Relaxed structures from a DFT study of Ar on Cu's site at the 1/2⟨110⟩ 60° dislocation in Cu (Fm-3m)

They can include metastable forms and reference structures, such as a clean host or a free molecule. Learned potentials proposed many of the starting structures, and made any amorphous part.

The defect in the dipole's cell (ArCu629), relaxed in PBEsol with the first 423 atoms held:
630
Lattice="38.3183 0 -0.6299 1.134 24.7042 0.6525 0 0 7.559" pbc="T T T"
Cu 37.302 9.267 -0.253
Cu 34.447 11.239 -0.177
Cu 31.819 0.883 -0.057
Cu 28.772 2.868 -0.083
Cu 25.798 4.902 -0.086
Cu 21.376 4.965 -0.121
Cu 16.905 5.121 -0.135
Cu 22.924 6.986 -0.073
Cu 27.272 6.958 -0.053
Cu 31.613 7.018 -0.056
Cu 18.603 7.118 -0.092
Cu 35.933 7.139 -0.117
Cu 33.022 9.123 -0.106
Cu 30.176 11.139 -0.064
Cu 31.607 13.244 -0.091
Cu 36.321 1.027 0.007
Cu 33.232 2.956 -0.027
Cu 37.722 3.107 0.033
Cu 30.205 4.933 -0.049
Cu 34.618 5.036 -0.019
Cu 24.434 9.028 -0.037
Cu 28.729 9.04 -0.048
Cu 20.152 9.137 -0.045
Cu 1.882 7.311 0.271
Cu 33.239 19.514 0.436
Cu 31.522 23.528 0.525
Cu 34.638 21.572 0.59
Cu 36.044 23.65 0.636
Cu 2.519 1.179 0.718
Cu 0.779 5.183 0.729
Cu 37.773 19.651 0.664
Cu 39.147 21.733 0.676
Cu 3.948 3.23 0.837
Cu 36.519 17.538 0.844
Cu 7.054 1.239 0.867
Cu 38.01 13.446 0.908
Cu 11.574 1.232 0.953
Cu 8.514 3.272 1.002
Cu 5.376 5.264 1.049
Cu 36.582 11.314 0.997
Cu 35.155 15.408 1.004
Cu 13.071 3.241 1.051
Cu 19.151 5.034 1.129
Cu 14.624 5.216 1.125
Cu 9.965 5.306 1.124
Cu 38.073 7.225 1.056
Cu 35.164 9.186 1.094
Cu 33.741 13.292 1.095
Cu 29.57 0.842 1.157
Cu 34.068 0.947 1.237
Cu 31.001 2.902 1.207
Cu 23.59 4.921 1.154
Cu 28.002 4.907 1.194
Cu 32.408 4.977 1.225
Cu 20.756 7.04 1.176
Cu 25.098 6.959 1.198
Cu 29.444 6.98 1.209
Cu 33.777 7.071 1.185
Cu 16.478 7.215 1.163
Cu 8.213 7.37 1.197
Cu 12.332 7.409 1.169
Cu 26.582 9.021 1.222
Cu 22.288 9.067 1.22
Cu 30.876 9.075 1.191
Cu 18.027 9.23 1.212
Cu 13.807 9.441 1.219
Cu 9.595 9.493 1.25
Cu 28.043 11.108 1.226
Cu 32.311 11.181 1.15
Cu 32.265 17.403 1.168
Cu 35.471 3.026 1.258
Cu 36.843 5.107 1.274
Cu 5.38 9.435 1.33
Cu 6.79 11.538 1.327
Cu 15.279 11.455 1.26
Cu 11.032 11.574 1.276
Cu 8.23 13.638 1.325
Cu 12.496 13.624 1.302
Cu 9.696 15.72 1.333
Cu 6.839 17.767 1.347
Cu 3.883 19.775 1.335
Cu 2.234 23.81 1.326
Cu 4.005 7.338 1.35
Cu 2.533 11.462 1.442
Cu 3.964 13.57 1.393
Cu 1.111 15.571 1.445
Cu 5.401 15.675 1.358
Cu 2.503 17.683 1.365
Cu 11.186 17.778 1.36
Cu 8.288 19.837 1.367
Cu 5.296 21.849 1.355
Cu 9.753 21.882 1.421
Cu 6.732 23.905 1.412
Cu 1.119 9.351 1.524
Cu 11.227 23.913 1.505
Cu 32.362 21.517 1.75
Cu 0.26 1.11 1.93
Cu 35.528 19.575 1.856
Cu 36.899 21.653 1.904
Cu 33.785 23.576 1.852
Cu 38.3 23.733 1.927
Cu 1.669 3.186 1.986
Cu 38.663 17.619 2.031
Cu 4.785 1.219 2.052
Cu 9.318 1.248 2.18
Cu 6.231 3.251 2.2
Cu 3.078 5.236 2.17
Cu 38.716 11.397 2.162
Cu 37.29 15.494 2.156
Cu 34.39 17.446 2.242
Cu 10.794 3.279 2.294
Cu 37.302 9.267 2.267
Cu 34.447 11.239 2.343
Cu 35.876 13.363 2.262
Cu 28.772 2.868 2.437
Cu 25.798 4.902 2.434
Cu 21.376 4.965 2.399
Cu 16.905 5.121 2.384
Cu 7.662 5.286 2.365
Cu 12.299 5.29 2.387
Cu 22.924 6.986 2.447
Cu 18.603 7.118 2.427
Cu 35.933 7.139 2.403
Cu 14.389 7.326 2.424
Cu 10.282 7.41 2.438
Cu 33.022 9.123 2.414
Cu 31.607 13.244 2.429
Cu 33.018 15.344 2.383
Cu 31.819 0.883 2.463
Cu 36.321 1.027 2.526
Cu 33.232 2.956 2.492
Cu 30.205 4.933 2.47
Cu 34.618 5.036 2.501
Cu 27.272 6.958 2.466
Cu 31.613 7.018 2.463
Cu 6.117 7.343 2.503
Cu 24.434 9.028 2.483
Cu 28.729 9.04 2.472
Cu 20.152 9.137 2.475
Cu 15.915 9.339 2.473
Cu 7.49 9.461 2.54
Cu 11.7 9.499 2.49
Cu 30.176 11.139 2.456
Cu 13.156 11.537 2.525
Cu 37.722 3.107 2.552
Cu 4.665 11.505 2.634
Cu 8.911 11.566 2.556
Cu 6.098 13.609 2.611
Cu 10.362 13.648 2.569
Cu 7.548 15.706 2.6
Cu 11.843 15.705 2.593
Cu 4.669 17.732 2.61
Cu 9.011 17.784 2.611
Cu 1.675 19.72 2.579
Cu 6.086 19.815 2.609
Cu 10.493 19.836 2.647
Cu 3.066 21.799 2.589
Cu 7.524 21.876 2.647
Cu 4.482 23.87 2.623
Cu 3.256 9.406 2.669
Cu 1.828 13.517 2.715
Cu 3.254 15.63 2.651
Cu 11.98 21.866 2.709
Cu 8.982 23.918 2.724
Cu 1.882 7.311 2.79
Cu 33.239 19.514 2.956
Cu 31.522 23.528 3.045
Cu 34.638 21.572 3.11
Cu 2.519 1.179 3.238
Cu 0.779 5.183 3.249
Cu 37.773 19.651 3.183
Cu 39.147 21.733 3.195
Cu 36.044 23.65 3.156
Cu 7.054 1.239 3.387
Cu 3.948 3.23 3.357
Cu 38.01 13.446 3.427
Cu 36.519 17.538 3.364
Cu 11.574 1.232 3.472
Cu 8.514 3.272 3.521
Cu 36.582 11.314 3.517
Cu 35.155 15.408 3.524
Cu 13.071 3.241 3.571
Cu 19.151 5.034 3.649
Cu 14.624 5.216 3.644
Cu 5.376 5.264 3.569
Cu 9.965 5.306 3.644
Cu 38.073 7.225 3.576
Cu 35.164 9.186 3.614
Cu 33.741 13.292 3.615
Cu 29.57 0.842 3.676
Cu 31.001 2.902 3.727
Cu 23.59 4.921 3.674
Cu 28.002 4.907 3.713
Cu 32.408 4.977 3.744
Cu 20.756 7.04 3.696
Cu 25.098 6.959 3.718
Cu 29.444 6.98 3.729
Cu 33.777 7.071 3.705
Cu 16.478 7.215 3.683
Cu 8.213 7.37 3.717
Cu 12.332 7.409 3.689
Cu 26.582 9.021 3.741
Cu 22.288 9.067 3.739
Cu 30.876 9.075 3.711
Cu 18.027 9.23 3.732
Cu 13.807 9.441 3.739
Cu 28.043 11.108 3.746
Cu 32.311 11.181 3.669
Cu 32.265 17.403 3.688
Cu 34.068 0.947 3.757
Cu 35.471 3.026 3.777
Cu 36.843 5.107 3.793
Cu 5.38 9.435 3.849
Cu 9.595 9.493 3.769
Cu 6.79 11.538 3.847
Cu 15.279 11.455 3.779
Cu 11.032 11.574 3.796
Cu 8.23 13.638 3.844
Cu 12.496 13.624 3.822
Cu 2.234 23.81 3.846
Cu 4.005 7.338 3.87
Cu 3.964 13.57 3.913
Cu 5.401 15.675 3.878
Cu 9.696 15.72 3.853
Cu 2.503 17.683 3.885
Cu 6.839 17.767 3.866
Cu 11.186 17.778 3.88
Cu 3.883 19.775 3.854
Cu 8.288 19.837 3.887
Cu 5.296 21.849 3.875
Cu 9.753 21.882 3.941
Cu 6.732 23.905 3.932
Cu 1.119 9.351 4.043
Cu 2.533 11.462 3.961
Cu 1.111 15.571 3.965
Cu 11.227 23.913 4.024
Cu 32.362 21.517 4.27
Cu 0.26 1.11 4.449
Cu 35.528 19.575 4.376
Cu 36.899 21.653 4.424
Cu 33.785 23.576 4.372
Cu 38.3 23.733 4.447
Cu 1.669 3.186 4.505
Cu 38.663 17.619 4.55
Cu 4.785 1.219 4.571
Cu 9.318 1.248 4.7
Cu 6.231 3.251 4.719
Cu 3.078 5.236 4.69
Cu 38.716 11.397 4.681
Cu 37.29 15.494 4.676
Cu 10.794 3.279 4.814
Cu 37.302 9.267 4.786
Cu 35.876 13.363 4.781
Cu 34.39 17.446 4.762
Cu 21.376 4.965 4.919
Cu 16.905 5.121 4.904
Cu 7.662 5.286 4.885
Cu 12.299 5.29 4.907
Cu 18.603 7.118 4.947
Cu 35.933 7.139 4.922
Cu 14.389 7.326 4.943
Cu 33.022 9.123 4.934
Cu 34.447 11.239 4.862
Cu 31.607 13.244 4.948
Cu 33.018 15.344 4.902
Cu 31.819 0.883 4.982
Cu 36.321 1.027 5.046
Cu 28.772 2.868 4.956
Cu 33.232 2.956 5.012
Cu 25.798 4.902 4.953
Cu 30.205 4.933 4.99
Cu 34.618 5.036 5.02
Cu 22.924 6.986 4.966
Cu 27.272 6.958 4.986
Cu 31.613 7.018 4.983
Cu 6.117 7.343 5.022
Cu 10.282 7.41 4.958
Cu 24.434 9.028 5.003
Cu 28.729 9.04 4.992
Cu 20.152 9.137 4.994
Cu 15.915 9.339 4.992
Cu 11.7 9.499 5.01
Cu 30.176 11.139 4.975
Cu 13.156 11.537 5.045
Cu 37.722 3.107 5.072
Cu 7.49 9.461 5.06
Cu 8.911 11.566 5.076
Cu 6.098 13.609 5.131
Cu 10.362 13.648 5.089
Cu 7.548 15.706 5.12
Cu 11.843 15.705 5.113
Cu 4.669 17.732 5.129
Cu 9.011 17.784 5.13
Cu 1.675 19.72 5.099
Cu 6.086 19.815 5.129
Cu 3.066 21.799 5.109
Cu 4.482 23.87 5.142
Cu 3.256 9.406 5.188
Cu 4.665 11.505 5.153
Cu 1.828 13.517 5.234
Cu 3.254 15.63 5.17
Cu 10.493 19.836 5.167
Cu 7.524 21.876 5.167
Cu 11.98 21.866 5.229
Cu 8.982 23.918 5.244
Cu 1.882 7.311 5.31
Cu 33.239 19.514 5.476
Cu 34.638 21.571 5.63
Cu 31.522 23.528 5.564
Cu 37.773 19.651 5.703
Cu 39.147 21.733 5.715
Cu 36.044 23.65 5.675
Cu 2.519 1.179 5.758
Cu 0.779 5.183 5.768
Cu 7.054 1.239 5.907
Cu 3.948 3.23 5.877
Cu 38.01 13.446 5.947
Cu 36.519 17.538 5.883
Cu 11.574 1.232 5.992
Cu 8.514 3.272 6.041
Cu 36.582 11.314 6.036
Cu 35.155 15.408 6.043
Cu 13.071 3.241 6.09
Cu 5.376 5.264 6.088
Cu 38.073 7.225 6.096
Cu 35.164 9.186 6.133
Cu 33.741 13.292 6.134
Cu 29.57 0.842 6.196
Cu 31.001 2.902 6.247
Cu 23.59 4.921 6.194
Cu 28.002 4.907 6.233
Cu 19.151 5.034 6.168
Cu 14.624 5.216 6.164
Cu 9.965 5.306 6.164
Cu 20.756 7.04 6.215
Cu 25.098 6.959 6.237
Cu 29.444 6.98 6.249
Cu 33.777 7.071 6.224
Cu 16.478 7.215 6.202
Cu 8.213 7.37 6.236
Cu 12.332 7.409 6.209
Cu 30.876 9.075 6.231
Cu 32.311 11.181 6.189
Cu 32.265 17.403 6.207
Cu 34.068 0.947 6.277
Cu 35.471 3.026 6.297
Cu 32.408 4.977 6.264
Cu 36.843 5.107 6.313
Cu 26.582 9.021 6.261
Cu 22.288 9.067 6.259
Cu 18.027 9.23 6.251
Cu 13.807 9.441 6.258
Cu 9.595 9.493 6.289
Cu 28.043 11.108 6.265
Cu 15.279 11.455 6.299
Cu 11.032 11.574 6.316
Cu 12.496 13.624 6.342
Cu 4.005 7.338 6.389
Cu 5.38 9.435 6.369
Cu 6.79 11.538 6.367
Cu 3.964 13.57 6.433
Cu 8.23 13.638 6.364
Cu 5.401 15.675 6.397
Cu 9.696 15.72 6.373
Cu 2.503 17.683 6.404
Cu 6.839 17.767 6.386
Cu 11.186 17.778 6.4
Cu 3.883 19.775 6.374
Cu 8.288 19.837 6.406
Cu 5.296 21.849 6.395
Cu 2.234 23.81 6.365
Cu 2.533 11.462 6.481
Cu 1.111 15.571 6.484
Cu 9.753 21.882 6.461
Cu 6.732 23.905 6.452
Cu 11.227 23.913 6.544
Cu 1.119 9.351 6.563
Cu 32.362 21.517 6.789
Cu 35.528 19.575 6.895
Cu 36.899 21.653 6.944
Cu 33.785 23.576 6.892
Cu 0.26 1.11 6.969
Cu 1.669 3.186 7.025
Cu 38.3 23.733 6.966
Cu 4.785 1.219 7.091
Cu 38.663 17.619 7.07
Cu 9.318 1.248 7.22
Cu 6.231 3.251 7.239
Cu 3.078 5.236 7.209
Cu 38.716 11.397 7.201
Cu 37.29 15.494 7.196
Cu 10.794 3.279 7.334
Cu 35.876 13.363 7.301
Cu 34.39 17.446 7.281
Cu 7.662 5.286 7.405
Cu 12.299 5.29 7.426
Cu 33.018 15.344 7.422
Cu 6.117 7.343 7.542
Cu 14.389 7.326 7.463
Cu 10.282 7.41 7.478
Cu 15.915 9.339 7.512
Cu 11.7 9.499 7.53
Cu 7.49 9.461 7.58
Cu 13.156 11.537 7.565
Cu 8.911 11.566 7.595
Cu 10.362 13.648 7.61
Cu 7.548 15.706 7.64
Cu 11.843 15.705 7.633
Cu 4.669 17.732 7.649
Cu 1.675 19.72 7.619
Cu 6.086 19.815 7.648
Cu 3.066 21.799 7.628
Cu 3.256 9.406 7.708
Cu 4.665 11.505 7.673
Cu 6.098 13.609 7.651
Cu 3.254 15.63 7.69
Cu 9.011 17.784 7.651
Cu 10.493 19.836 7.686
Cu 7.524 21.876 7.688
Cu 11.98 21.866 7.75
Cu 4.482 23.87 7.662
Cu 1.828 13.517 7.754
Cu 8.982 23.918 7.763
Cu 18.333 1.002 -0.26
Cu 22.835 0.852 -0.216
Cu 19.852 2.971 -0.179
Cu 27.33 0.837 -0.147
Cu 24.317 2.873 -0.141
Cu 21.647 11.147 -0.005
Cu 25.914 11.093 -0.017
Cu 23.119 13.166 0.028
Cu 27.361 13.183 -0.008
Cu 28.777 15.284 0.003
Cu 30.156 17.39 0.029
Cu 24.569 15.228 0.06
Cu 21.823 17.244 0.142
Cu 25.966 17.356 0.107
Cu 24.329 19.434 0.197
Cu 28.704 19.46 0.209
Cu 25.606 21.501 0.3
Cu 20.877 21.648 0.326
Cu 22.483 23.537 0.34
Cu 30.103 21.499 0.392
Cu 27.023 23.52 0.409
Cu 20.591 0.904 1.019
Cu 16.076 1.1 0.988
Cu 25.074 0.826 1.072
Cu 22.088 2.904 1.097
Cu 26.543 2.86 1.147
Cu 17.602 3.065 1.067
Cu 29.481 13.208 1.218
Cu 30.892 15.307 1.209
Cu 23.783 11.097 1.252
Cu 19.517 11.238 1.255
Cu 20.988 13.239 1.293
Cu 25.244 13.163 1.275
Cu 16.746 13.467 1.298
Cu 22.463 15.223 1.341
Cu 26.67 15.264 1.295
Cu 18.228 15.481 1.342
Cu 13.979 15.657 1.337
Cu 28.049 17.377 1.346
Cu 23.888 17.322 1.359
Cu 19.764 17.499 1.384
Cu 15.5 17.682 1.383
Cu 17.076 19.692 1.449
Cu 12.688 19.812 1.405
Cu 26.473 19.445 1.457
Cu 21.631 19.476 1.504
Cu 30.961 19.478 1.54
Cu 23.244 21.457 1.509
Cu 18.657 21.673 1.508
Cu 14.198 21.828 1.472
Cu 27.841 21.488 1.589
Cu 24.733 23.493 1.632
Cu 20.197 23.662 1.601
Cu 15.701 23.826 1.552
Cu 29.265 23.515 1.72
Cu 13.824 1.182 2.233
Cu 22.83 0.841 2.301
Cu 18.328 1.013 2.26
Cu 19.853 2.971 2.34
Cu 15.34 3.162 2.321
Cu 27.316 0.824 2.372
Cu 24.314 2.866 2.377
Cu 25.914 11.09 2.503
Cu 21.647 11.151 2.514
Cu 17.396 11.347 2.516
Cu 23.123 13.162 2.547
Cu 27.361 13.185 2.512
Cu 28.777 15.285 2.522
Cu 30.156 17.389 2.547
Cu 18.865 13.355 2.555
Cu 14.623 13.56 2.559
Cu 24.569 15.241 2.576
Cu 20.337 15.355 2.596
Cu 16.109 15.581 2.599
Cu 21.846 17.334 2.638
Cu 25.95 17.352 2.626
Cu 17.648 17.601 2.648
Cu 13.347 17.742 2.632
Cu 24.037 19.427 2.674
Cu 28.719 19.458 2.724
Cu 19.353 19.605 2.701
Cu 14.877 19.764 2.684
Cu 16.423 21.765 2.748
Cu 25.533 21.443 2.808
Cu 20.957 21.561 2.779
Cu 17.945 23.741 2.827
Cu 13.463 23.885 2.793
Cu 30.104 21.499 2.909
Cu 22.476 23.533 2.862
Cu 26.988 23.49 2.926
Cu 20.59 0.907 3.541
Cu 16.076 1.099 3.508
Cu 25.071 0.823 3.591
Cu 22.087 2.906 3.614
Cu 17.602 3.065 3.589
Cu 26.542 2.859 3.665
Cu 29.481 13.208 3.738
Cu 30.891 15.307 3.728
Cu 23.782 11.097 3.773
Cu 19.516 11.238 3.774
Cu 20.987 13.24 3.811
Cu 25.243 13.162 3.791
Cu 16.746 13.467 3.816
Cu 22.463 15.224 3.836
Cu 26.67 15.263 3.814
Cu 18.228 15.481 3.857
Cu 13.979 15.657 3.856
Cu 23.888 17.32 3.906
Cu 28.052 17.375 3.861
Cu 19.763 17.5 3.913
Cu 15.5 17.682 3.9
Cu 26.488 19.44 3.929
Cu 21.664 19.451 3.882
Cu 17.081 19.692 3.938
Cu 12.688 19.812 3.929
Cu 23.251 21.454 4.045
Cu 18.662 21.675 4.012
Cu 14.197 21.828 3.992
Cu 30.961 19.478 4.063
Cu 27.849 21.487 4.103
Cu 24.728 23.492 4.148
Cu 20.195 23.668 4.085
Cu 15.702 23.825 4.072
Cu 29.269 23.515 4.235
Cu 22.828 0.854 4.818
Cu 18.333 1.002 4.782
Cu 13.824 1.181 4.753
Cu 15.341 3.16 4.84
Cu 27.331 0.836 4.89
Cu 24.315 2.873 4.896
Cu 19.853 2.972 4.861
Cu 21.647 11.148 5.034
Cu 25.913 11.092 5.023
Cu 17.395 11.345 5.035
Cu 27.36 13.183 5.031
Cu 28.777 15.284 5.042
Cu 23.119 13.168 5.066
Cu 18.862 13.346 5.073
Cu 14.623 13.559 5.079
Cu 24.569 15.228 5.09
Cu 20.327 15.329 5.115
Cu 16.107 15.579 5.118
Cu 21.826 17.242 5.131
Cu 25.968 17.354 5.142
Cu 30.157 17.39 5.067
Cu 24.329 19.424 5.144
Cu 17.632 17.594 5.163
Cu 13.346 17.742 5.151
Cu 28.709 19.459 5.244
Cu 19.252 19.588 5.19
Cu 14.891 19.763 5.202
Cu 20.879 21.647 5.235
Cu 25.61 21.492 5.318
Cu 16.425 21.762 5.267
Cu 17.947 23.738 5.349
Cu 13.464 23.885 5.313
Cu 30.106 21.499 5.43
Cu 22.477 23.536 5.38
Cu 27.026 23.517 5.442
Cu 16.078 1.098 6.028
Cu 20.59 0.905 6.06
Cu 25.096 0.853 6.112
Cu 22.087 2.906 6.136
Cu 17.603 3.063 6.108
Cu 26.549 2.869 6.186
Cu 30.891 15.308 6.248
Cu 23.782 11.099 6.291
Cu 19.516 11.236 6.294
Cu 20.988 13.234 6.332
Cu 25.242 13.164 6.313
Cu 29.481 13.209 6.257
Cu 16.741 13.457 6.336
Cu 26.669 15.263 6.334
Cu 22.462 15.228 6.37
Cu 18.21 15.453 6.379
Cu 13.979 15.656 6.376
Cu 23.915 17.289 6.409
Cu 19.717 17.436 6.425
Cu 28.055 17.375 6.383
Cu 15.498 17.681 6.421
Cu 12.692 19.812 6.446
Cu 26.489 19.45 6.471
Ar 21.856 19.572 6.479
Cu 17.088 19.69 6.472
Cu 18.674 21.663 6.539
Cu 14.199 21.827 6.511
Cu 30.956 19.478 6.582
Cu 27.857 21.496 6.626
Cu 23.444 21.592 6.566
Cu 20.205 23.647 6.62
Cu 15.704 23.824 6.592
Cu 24.798 23.566 6.67
Cu 29.275 23.519 6.757
Cu 13.824 1.182 7.272
Cu 15.34 3.161 7.36
Cu 17.395 11.344 7.556
Cu 18.863 13.345 7.595
Cu 14.623 13.56 7.599
Cu 20.328 15.328 7.635
Cu 16.106 15.58 7.64
Cu 17.634 17.595 7.69
Cu 13.346 17.742 7.671
Cu 14.891 19.763 7.722
Cu 19.249 19.593 7.769
Cu 16.425 21.761 7.785
Cu 13.464 23.885 7.832
Cu 17.948 23.738 7.866
